Relaxed structures: P-4m2 AlInP2(112) [zincblende (110)] on P63/mmc WSe2(0001)

2 cells of AlInP2(112) on 10 of WSe2(0001), with [1-10] along [1-100]; the film is strained by +2.8% and +1.0% in the plane and −1.0% along its normal. The learned potential PET-MAD placed the film on the substrate, for up to three pairs of terminations. DFT then relaxed up to 6 Å on each side of the interface, with the rest of the substrate held and the rest of the film rigid, and the same atoms of each slab alone.

The interface (18 Al, 18 In, 36 P, 80 Se and 40 W atoms), relaxed in r2SCAN+rVV10:
192
Lattice="0 5.7146 0 -16.4966 0 0 0 0 56" pbc="T T F"
Se -14.841 0.946 6.765
Se -11.541 0.946 6.765
Se -8.242 0.946 6.765
Se -4.942 0.946 6.765
Se -1.643 0.946 6.765
Se -16.49 3.803 6.765
Se -13.191 3.803 6.765
Se -9.892 3.803 6.765
Se -6.592 3.803 6.765
Se -3.293 3.803 6.765
W -16.493 1.898 8.429
W -13.194 1.898 8.429
W -9.894 1.898 8.429
W -6.595 1.898 8.429
W -3.296 1.898 8.429
W -14.843 4.755 8.429
W -11.544 4.755 8.429
W -8.245 4.755 8.429
W -4.945 4.755 8.429
W -1.646 4.755 8.429
Se -14.843 0.945 10.089
Se -11.544 0.945 10.089
Se -8.245 0.945 10.089
Se -4.945 0.945 10.089
Se -1.646 0.945 10.089
Se -16.493 3.803 10.089
Se -13.193 3.803 10.089
Se -9.894 3.803 10.089
Se -6.595 3.803 10.089
Se -3.296 3.803 10.089
Se -13.197 1.905 13.405
Se -9.898 1.905 13.405
Se -6.599 1.905 13.405
Se -3.299 1.905 13.405
Se 0 1.905 13.405
Se -14.847 4.762 13.405
Se -11.548 4.762 13.405
Se -8.248 4.762 13.405
Se -4.949 4.762 13.405
Se -1.65 4.762 13.405
W -14.847 0.952 15.071
W -11.548 0.952 15.071
W -8.248 0.952 15.071
W -4.949 0.952 15.071
W -1.65 0.952 15.071
W -13.197 3.81 15.071
W -9.898 3.81 15.071
W -6.599 3.81 15.071
W -3.299 3.81 15.071
W 0 3.81 15.071
Se -13.197 1.905 16.738
Se -9.898 1.905 16.738
Se -6.599 1.905 16.738
Se -3.299 1.905 16.738
Se 0 1.905 16.738
Se -14.847 4.762 16.738
Se -11.548 4.762 16.738
Se -8.248 4.762 16.738
Se -4.949 4.762 16.738
Se -1.65 4.762 16.738
Se -14.847 0.952 19.947
Se -11.548 0.952 19.947
Se -8.248 0.952 19.947
Se -4.949 0.952 19.947
Se -1.65 0.952 19.947
Se -13.197 3.81 19.947
Se -9.898 3.81 19.947
Se -6.599 3.81 19.947
Se -3.299 3.81 19.947
Se 0 3.81 19.947
W -13.197 1.905 21.613
W -9.898 1.905 21.613
W -6.599 1.905 21.613
W -3.299 1.905 21.613
W 0 1.905 21.613
W -14.847 4.762 21.613
W -11.548 4.762 21.613
W -8.248 4.762 21.613
W -4.949 4.762 21.613
W -1.65 4.762 21.613
Se -14.847 0.952 23.279
Se -11.548 0.952 23.279
Se -8.248 0.952 23.279
Se -4.949 0.952 23.279
Se -1.65 0.952 23.279
Se -13.197 3.81 23.279
Se -9.898 3.81 23.279
Se -6.599 3.81 23.279
Se -3.299 3.81 23.279
Se 0 3.81 23.279
Se -13.21 1.91 26.546
Se -9.912 1.903 26.542
Se -6.613 1.903 26.541
Se -3.312 1.909 26.548
Se -0.015 1.915 26.552
Se -8.262 4.742 26.561
Se -14.861 4.766 26.558
Se -11.562 4.752 26.559
Se -4.962 4.75 26.559
Se -1.663 4.765 26.561
W -8.262 0.944 28.202
W -14.86 0.967 28.214
W -11.56 0.952 28.208
W -4.965 0.952 28.206
W -1.664 0.963 28.218
W -13.213 3.805 28.226
W -9.916 3.795 28.229
W -6.61 3.794 28.23
W -3.31 3.804 28.227
W -0.014 3.812 28.226
Se -13.202 1.897 29.886
Se -9.905 1.881 29.874
Se -6.619 1.88 29.874
Se -3.324 1.896 29.885
Se -0.013 1.907 29.895
Se -14.863 4.783 29.876
Se -11.569 4.768 29.889
Se -8.264 4.759 29.89
Se -4.956 4.769 29.885
Se -1.659 4.779 29.886
P -14.369 3.284 32.931
P -6.094 3.29 32.954
P -10.498 3.082 33.075
P -2.227 3.084 33.068
In -8.338 4.341 33.442
In -0.089 4.351 33.494
Al -12.392 4.342 33.612
Al -4.124 4.343 33.629
In -6.247 1.848 35.046
In -14.483 1.856 35.043
P -12.323 0.473 35.053
P -4.073 0.479 35.06
Al -10.353 1.867 35.094
Al -2.109 1.872 35.097
P -8.399 0.456 35.194
P -0.146 0.475 35.217
P -10.267 3.305 37.029
P -2.019 3.309 37.03
In -12.437 4.685 37.136
Al -8.299 4.718 37.121
In -4.193 4.684 37.138
Al -0.05 4.72 37.128
P -14.592 3.288 37.179
P -6.346 3.285 37.18
P -16.458 0.453 39.019
P -8.21 0.453 39.019
In -10.367 1.843 39.105
In -2.118 1.843 39.105
Al -14.498 1.869 39.099
Al -6.25 1.869 39.099
P -12.533 0.464 39.184
P -4.284 0.464 39.184
P -14.408 3.31 41.004
P -6.159 3.31 41.004
Al -12.448 4.726 41.084
In -8.316 4.7 41.09
Al -4.199 4.726 41.084
In -0.068 4.7 41.09
P -10.482 3.321 41.17
P -2.234 3.321 41.17
P -12.357 0.453 42.99
P -4.109 0.453 42.99
In -14.514 1.843 43.075
In -6.266 1.843 43.075
Al -10.397 1.869 43.069
Al -2.149 1.869 43.069
P -8.431 0.464 43.155
P -0.183 0.464 43.155
P -10.298 3.276 44.996
P -2.049 3.276 44.996
In -12.451 4.674 45.028
Al -8.344 4.716 45.032
In -4.203 4.674 45.028
Al -0.095 4.716 45.032
P -14.623 3.298 45.157
P -6.375 3.298 45.157
P -8.252 0.465 46.947
P -0.003 0.465 46.947
P -12.57 0.447 47.118
P -4.322 0.447 47.118
In -10.418 1.838 47.133
In -2.17 1.838 47.133
Al -14.526 1.853 47.095
Al -6.278 1.853 47.095
Al -12.51 4.311 48.563
In -8.322 4.309 48.62
Al -4.262 4.311 48.563
In -0.073 4.309 48.62
P -14.425 3.077 49.123
P -6.176 3.077 49.123
P -10.531 3.264 49.262
P -2.282 3.264 49.262

The strained slab of P-4m2 AlInP2(112) [zincblende (110)] alone (18 Al, 18 In and 36 P atoms), relaxed in r2SCAN+rVV10:
72
Lattice="0 5.7146 0 -16.4966 0 0 0 0 30.24" pbc="T T F"
P -14.363 3.271 6.934
P -6.114 3.27 6.934
P -10.478 3.068 7.081
P -2.231 3.068 7.081
In -8.33 4.306 7.568
In -0.082 4.305 7.567
Al -12.387 4.306 7.659
Al -4.14 4.306 7.659
P -12.324 0.453 9.088
P -4.075 0.453 9.088
In -14.483 1.842 9.056
In -6.235 1.841 9.056
Al -10.361 1.857 9.113
Al -2.113 1.857 9.113
P -8.395 0.46 9.257
P -0.147 0.46 9.257
P -10.27 3.295 11.057
P -2.022 3.295 11.057
P -14.593 3.273 11.205
P -6.344 3.273 11.205
In -12.441 4.675 11.177
Al -8.299 4.708 11.167
In -4.193 4.675 11.176
Al -0.051 4.708 11.167
P -16.461 0.447 13.052
P -8.212 0.447 13.052
In -10.369 1.837 13.138
In -2.121 1.837 13.138
Al -14.501 1.863 13.132
Al -6.252 1.863 13.132
P -12.535 0.458 13.218
P -4.287 0.458 13.218
P -14.41 3.304 15.038
P -6.162 3.304 15.038
Al -12.45 4.721 15.118
In -8.319 4.695 15.123
Al -4.202 4.721 15.118
In -0.07 4.695 15.123
P -10.484 3.315 15.203
P -2.236 3.315 15.203
P -12.359 0.447 17.023
P -4.111 0.447 17.023
In -14.516 1.837 17.108
In -6.268 1.837 17.108
Al -10.4 1.863 17.103
Al -2.151 1.863 17.103
P -8.434 0.458 17.188
P -0.185 0.458 17.188
P -10.3 3.271 19.029
P -2.052 3.271 19.029
In -12.454 4.668 19.061
Al -8.346 4.711 19.065
In -4.205 4.668 19.061
Al -0.098 4.711 19.065
P -14.626 3.292 19.191
P -6.378 3.292 19.191
P -8.254 0.459 20.98
P -0.006 0.459 20.98
Al -14.529 1.847 21.129
Al -6.28 1.847 21.129
P -12.572 0.441 21.151
P -4.324 0.441 21.151
In -10.42 1.832 21.166
In -2.172 1.832 21.166
Al -12.512 4.305 22.597
Al -4.264 4.305 22.597
In -8.324 4.303 22.653
In -0.076 4.303 22.653
P -14.427 3.072 23.157
P -6.179 3.072 23.157
P -10.533 3.259 23.295
P -2.285 3.259 23.295
